Relaxed surfaces of Y3ZnN (Pm-3m)

Miller indices refer to the conventional cell with roughly a = 4.8 Å. A slab's termination, or an adsorbate's site, needn't be the most stable one. Unless it was free, the lattice is the bulk crystal's, which may come from another functional.

A (110) slab (5 N, 15 Y and 5 Zn atoms), relaxed in r2SCAN with the first 13 atoms held:
25
Lattice="4.7643 0 0 0 6.7378 0 0 0 32.1444" pbc="T T F"
Zn 0 0 12.703
Y 0 3.369 12.703
N 2.382 3.369 12.703
Y 2.382 1.684 14.388
Y 2.382 5.053 14.388
Y 0 0 16.072
N 2.382 0 16.072
Zn 0 3.369 16.072
Y 2.382 1.684 17.757
Y 2.382 5.053 17.757
Zn 0 0 19.441
Y 0 3.369 19.441
N 2.382 3.369 19.441
Y 2.382 2.167 8.151
Y 0 6.645 9.2
N 2.382 0.203 9.278
Zn 0 3.126 9.636
Y 2.382 4.844 10.799
Y 2.382 1.421 11.244
Y 2.382 1.421 20.901
Y 2.382 4.844 21.346
Zn 0 3.126 22.509
N 2.382 0.203 22.867
Y 0 6.645 22.944
Y 2.382 2.167 23.994

A (100) slab (3 N, 9 Y and 3 Zn atoms), relaxed in r2SCAN with the first 5 atoms held:
15
Lattice="4.7643 0 0 0 4.7643 0 0 0 27.2108" pbc="T T F"
Zn 0 0 12.414
Y 2.382 2.382 12.414
Y 2.382 0 14.796
Y 0 2.382 14.796
N 2.382 2.382 14.796
Y 2.382 2.382 7.753
Zn 0 0 8.182
N 2.382 2.382 10.014
Y 2.382 0 10.089
Y 0 2.382 10.089
Zn 0 0 17.156
Y 2.382 2.382 17.193
N 2.382 2.382 19.488
Y 2.382 0 19.616
Y 0 2.382 19.616

A (211) slab (6 N, 18 Y and 6 Zn atoms), relaxed in r2SCAN with the first 12 atoms held:
30
Lattice="6.7378 0 0 0 8.252 0 0 0 26.9701" pbc="T T F"
Y 1.684 2.751 11.54
Y 5.053 2.751 11.54
N 0 1.375 12.513
Zn 0 5.501 12.513
Y 3.369 5.501 12.513
Y 1.684 0 13.485
Y 5.053 0 13.485
Y 0 2.751 14.458
Zn 3.369 2.751 14.458
N 3.369 6.877 14.458
Y 1.684 5.501 15.43
Y 5.053 5.501 15.43
Y 6.737 0.236 7.463
Y 3.369 2.308 8.755
N 6.736 6.866 8.775
Zn 0 2.745 8.999
Y 1.674 5.465 9.385
Y 5.061 5.465 9.385
N 3.369 4.025 10.375
Y -0.001 8.14 10.682
Zn 3.369 8.177 10.825
Zn 0 0.075 16.145
Y 3.368 0.112 16.288
N 0 4.227 16.595
Y 1.692 2.787 17.585
Y 5.043 2.787 17.585
Zn 3.368 5.507 17.971
N 3.368 1.386 18.195
Y 0 5.944 18.215
Y 3.368 8.016 19.507

A (221) slab (14 N, 42 Y and 14 Zn atoms), relaxed in r2SCAN with the first 24 atoms held:
70
Lattice="10.6533 0 0 -4.2613 12.784 0 0 0 26.4167" pbc="T T F"
Y 7.457 2.486 11.62
Zn 6.392 5.682 11.62
Y 5.327 8.878 11.62
Zn 4.261 12.074 11.62
Y 5.327 0 12.414
N -1.065 3.196 12.414
Y 4.261 3.196 12.414
Y 3.196 6.392 12.414
N -3.196 9.588 12.414
Y 2.131 9.588 12.414
Zn 2.131 0.71 13.208
Y 1.065 3.906 13.208
Zn 0 7.102 13.208
Y -1.065 10.298 13.208
Y 9.588 1.42 14.002
N 3.196 4.616 14.002
Y 8.523 4.616 14.002
Y 7.457 7.812 14.002
N 1.065 11.008 14.002
Y 6.392 11.008 14.002
Zn 6.392 2.131 14.796
Y 5.327 5.327 14.796
Zn 4.261 8.523 14.796
Y 3.196 11.719 14.796
N 3.559 11.771 8.103
Y 0.9 2.796 8.213
Y -1.267 9.142 8.213
Y 5.555 12.4 8.176
Y 7.726 6.073 8.369
Zn 8.477 2.836 8.821
Zn 6.412 8.983 8.828
Y 6.526 0.354 9.068
Y 3.219 9.918 9.072
N 1.039 0.795 9.162
Y 5.289 3.469 9.205
Y 4.276 6.717 9.233
N -1.131 7.057 9.189
Y 1.062 7.34 9.941
Y 3.179 0.954 9.955
Zn 2.334 4.319 10.262
Zn 0.134 10.664 10.284
Y -0.919 4.814 10.688
Y -3.073 11.19 10.654
N 5.31 1.805 10.816
N 3.217 8.077 10.816
Y -0.038 1.517 11.022
Y -2.1 7.931 11.084
Y 1.172 9.029 15.333
Y 3.389 2.655 15.397
N 7.459 6.075 15.604
N 5.359 12.341 15.602
Y 2.1 5.823 15.733
Y 0.008 12.219 15.748
Zn -0.149 3.474 16.135
Zn -2.299 9.872 16.15
Y 1.15 0.291 16.472
Y -1 6.641 16.486
Y 6.468 7.423 17.21
N 0.908 7.76 17.238
Y 5.34 10.639 17.196
Y 8.518 1.037 17.333
N 2.969 1.442 17.258
Y 7.325 4.173 17.355
Zn 4.299 5.04 17.598
Zn 2.245 11.165 17.587
Y 2.944 8.054 18.043
Y 1.9 3.137 18.215
Y -0.249 9.5 18.193
Y 5.166 1.569 18.256
N 7.126 2.299 18.317

A (210) slab (6 N, 18 Y and 6 Zn atoms), relaxed in r2SCAN with the first 10 atoms held:
30
Lattice="4.7643 0 0 0 10.6533 0 0 0 27.0187" pbc="T T F"
Y 2.382 0 11.911
Y 0 5.327 11.911
N 2.382 5.327 11.911
Y 2.382 3.196 12.977
Zn 0 8.523 12.977
Y 0 1.065 14.042
N 2.382 1.065 14.042
Y 2.382 6.392 14.042
Zn 0 4.261 15.107
Y 2.382 9.588 15.107
Y 0 3.427 7.612
N 2.382 3.173 7.82
Y 2.382 8.066 7.869
Y 2.382 1.141 8.695
Zn 0 6.521 9.074
Y 2.382 4.463 9.666
N 2.382 9.516 9.671
Y 0 9.547 9.794
Zn 0 2.072 10.843
Y 2.382 7.528 11.046
Y 2.382 2.172 16.116
Y 0 7.452 16.113
N 2.382 7.487 16.173
Zn 0 0.016 17.204
Y 2.382 5.277 17.247
N 2.382 3.008 18.278
Y 2.382 8.357 18.273
Y 0 3.27 18.409
Zn 0 6.371 18.755
Y 2.382 1.053 19.171

A (310) slab (7 N, 21 Y and 7 Zn atoms), relaxed in r2SCAN with the first 15 atoms held:
35
Lattice="4.7643 0 0 0 15.0661 0 0 0 26.5996" pbc="T T F"
Zn 0 1.507 11.417
Y 0 9.04 11.417
N 2.382 9.04 11.417
Y 2.382 6.78 12.17
Y 2.382 14.313 12.17
Y 0 4.52 12.923
N 2.382 4.52 12.923
Zn 0 12.053 12.923
Y 2.382 2.26 13.676
Y 2.382 9.793 13.676
Y 0 0 14.43
N 2.382 0 14.43
Zn 0 7.533 14.43
Y 2.382 5.273 15.183
Y 2.382 12.806 15.183
Y 2.382 12.482 7.802
Zn 0 10.704 8.927
Y 2.382 0.666 9.148
Y 2.382 8.356 9.232
N 2.382 13.597 9.826
Y 0 13.525 9.989
Zn 0 6.22 10.39
Y 2.382 3.914 10.685
Y 2.382 11.334 10.805
N 2.382 10.48 15.84
Zn 0 3.082 15.884
Y 0 10.652 16.066
Y 2.382 0.772 16.734
Y 2.382 8.328 16.724
Zn 0 13.829 17.016
N 2.382 6.068 17.332
Y 0 6.053 17.388
Y 2.382 3.858 18.321
N 2.382 1.717 18.776
Y 0 1.483 18.918
